Relaxed structures from a DFT study of the aqueous cleavage of the Si-C bond of Si(CH2SiH3)2(OH)-CH2SiH3 (a cluster model of SiC or SiCO) by acid hydrolysis with H3O⁺; 3 further explicit waters

They can include metastable forms and fragments. Learned potentials proposed many of the starting structures.

The reactants' complex (3 C, 25 H, 5 O and 4 Si atoms, charge +1, singlet), relaxed in B3LYP-D4 in a continuum of water:
37
pbc="F F F"
O -0.847 0.244 0.116
Si -0.05 -0.675 -1.051
C 0.32 -2.301 -0.223
Si -1.096 -3.204 0.601
C 1.515 0.212 -1.553
Si 2.663 0.774 -0.189
C -1.175 -0.895 -2.523
Si -1.912 0.645 -3.288
O -0.782 2.948 -0.003
O -0.042 2.791 2.678
O 1.625 -1.133 3.252
O -0.456 0.264 2.641
H -0.622 0.158 1.634
H 1.104 -2.142 0.538
H 0.753 -2.972 -0.988
H -0.651 -4.527 1.115
H -1.629 -2.429 1.75
H -2.214 -3.441 -0.35
H 2.078 -0.46 -2.227
H 1.246 1.101 -2.152
H 2.018 1.802 0.666
H 3.911 1.361 -0.746
H 3.057 -0.363 0.687
H -2.011 -1.558 -2.235
H -0.604 -1.428 -3.306
H -0.852 1.599 -3.709
H -2.796 1.347 -2.321
H -2.725 0.31 -4.487
H -1.596 3.416 -0.252
H -0.889 1.226 -0.014
H -0.101 3.283 -0.609
H -0.312 2.994 1.751
H -0.655 3.288 3.243
H 2.237 -1.169 2.497
H 1.378 -2.058 3.417
H -0.263 1.267 2.761
H 0.376 -0.278 2.88

The products' complex (3 C, 25 H, 5 O and 4 Si atoms, charge +1, singlet), relaxed in B3LYP-D4 in a continuum of water:
37
pbc="F F F"
O 1.396 -0.414 -0.279
Si 0.404 -0.37 1.062
C 1.422 -0.25 2.605
Si 0.509 -0.278 4.242
C -0.671 -1.864 0.915
Si 0.179 -3.53 0.813
C 0.156 2.43 -2.668
Si 1.073 3.331 -1.313
O -2.081 -0.886 -2.458
O -0.611 0.949 0.961
O -2.622 0.958 -0.855
O 0.391 -1.205 -2.669
H 2.12 0.227 -0.358
H 2.009 0.685 2.558
H 2.15 -1.081 2.603
H -0.273 -1.534 4.387
H -0.432 0.867 4.339
H 1.464 -0.193 5.377
H -1.356 -1.879 1.781
H -1.302 -1.748 0.016
H 1.098 -3.727 1.965
H 0.972 -3.647 -0.437
H -0.824 -4.627 0.83
H -0.648 3.061 -3.079
H -0.294 1.507 -2.275
H 1.695 4.583 -1.82
H 0.16 3.696 -0.196
H 2.158 2.485 -0.745
H -2.298 -0.106 -1.777
H -1.034 -1.014 -2.54
H -2.628 1.809 -1.321
H -1.898 1.027 -0.181
H 0.841 2.16 -3.488
H -2.457 -1.71 -2.099
H -0.323 1.812 1.296
H 0.735 -0.624 -3.365
H 0.818 -0.899 -1.828

An intermediate (3 C, 25 H, 5 O and 4 Si atoms, charge +1, singlet), relaxed in B3LYP-D4 in a continuum of water:
37
pbc="F F F"
O -0.67 1.002 -0.683
Si -0.718 0.386 0.792
C 0.41 1.091 2.04
Si 0.273 2.963 2.295
C -2.346 -0.283 1.255
Si -3.654 0.971 1.804
C 0.451 -1.732 0.338
Si 1.375 -3.385 0.189
O 2.934 -0.065 -1.698
O -1.222 -0.699 -2.863
O 1.405 2.129 -1.574
O 1.352 -1.492 -3.389
H 0.413 -1.23 -3.22
H 0.216 0.583 3
H 1.454 0.881 1.75
H 0.832 3.66 1.111
H -1.146 3.36 2.463
H 1.038 3.341 3.506
H -2.211 -1.006 2.077
H -2.751 -0.828 0.384
H -4.94 0.257 1.985
H -3.247 1.595 3.086
H -3.813 2.029 0.777
H -0.434 -1.826 -0.309
H 0.215 -1.675 1.415
H 2.615 -3.315 0.996
H 1.707 -3.629 -1.233
H 0.501 -4.469 0.696
H 3.794 0.043 -2.131
H 0.171 1.5 -1.04
H 1.167 -0.972 -0.009
H -1.134 -0.031 -2.152
H -1.64 -0.229 -3.601
H 1.76 2.761 -0.929
H 2.061 1.377 -1.613
H 2.396 -0.623 -2.32
H 1.388 -2.441 -3.195

An intermediate (3 C, 25 H, 5 O and 4 Si atoms, charge +1, singlet), relaxed in B3LYP-D4 in a continuum of water:
37
pbc="F F F"
O -0.505 0.702 -0.269
Si 0.401 0.608 1.008
C -0.061 -0.591 2.319
Si -1.514 -0.123 3.428
C 1.377 2.088 1.485
Si 0.37 3.664 1.751
C 1.636 -1.379 -2.145
Si 2.41 -1.494 -0.469
O -1.632 -0.289 -3.701
O -1.207 -3.328 -0.537
O -2.056 -0.942 -1.227
O -0.114 1.758 -2.731
H -1.066 -0.903 -4.193
H -0.322 -1.545 1.829
H 0.817 -0.769 2.964
H -1.8 -1.244 4.357
H -1.191 1.091 4.218
H -2.72 0.147 2.607
H 1.941 1.857 2.405
H 2.107 2.306 0.686
H -0.191 4.124 0.458
H 1.247 4.722 2.309
H -0.748 3.415 2.694
H 1.85 -0.404 -2.608
H 2.046 -2.174 -2.79
H 2.025 -2.692 0.307
H 1.892 -0.331 0.389
H 3.873 -1.271 -0.436
H -1.383 -0.237 -0.758
H -1.05 0.486 -3.478
H -1.742 -1.87 -0.984
H -0.622 -3.257 0.235
H 0.546 -1.509 -2.076
H -1.925 -0.802 -2.227
H -1.927 -3.911 -0.247
H -0.545 2.625 -2.783
H -0.216 1.472 -1.787

An intermediate (3 C, 25 H, 5 O and 4 Si atoms, charge +1, singlet), relaxed in B3LYP-D4 in a continuum of water:
37
pbc="F F F"
O -0.497 -0.95 0.155
Si 1.019 -0.728 -0.295
C 2.115 -2.157 -0.003
Si 1.966 -3.636 -1.177
C 1.337 0.467 -1.641
Si 0.552 0.126 -3.328
C 0.004 2.373 1.689
Si 1.275 1.168 2.274
O -1.726 -1.499 2.643
O -1.644 2.878 -1.464
O -2.458 0.464 -0.455
O -3.395 0.633 2.103
H -1.091 -1.328 3.356
H 1.919 -2.528 1.018
H 3.16 -1.801 -0.039
H 2.89 -4.699 -0.716
H 0.575 -4.152 -1.172
H 2.328 -3.23 -2.556
H 2.43 0.552 -1.771
H 0.962 1.453 -1.313
H 0.92 1.225 -4.252
H -0.922 0.062 -3.197
H 1.046 -1.162 -3.874
H 0.406 2.996 0.875
H -0.897 1.851 1.335
H 2.582 1.749 2.648
H 0.807 0.167 3.256
H 1.692 0.291 1.064
H -2.884 0.629 0.424
H -1.2 -1.426 1.819
H -1.303 -0.329 -0.133
H -0.731 3.064 -1.193
H -0.278 3.031 2.527
H -2.175 1.345 -0.805
H -1.618 2.882 -2.434
H -4.315 0.356 2.228
H -2.85 -0.136 2.402
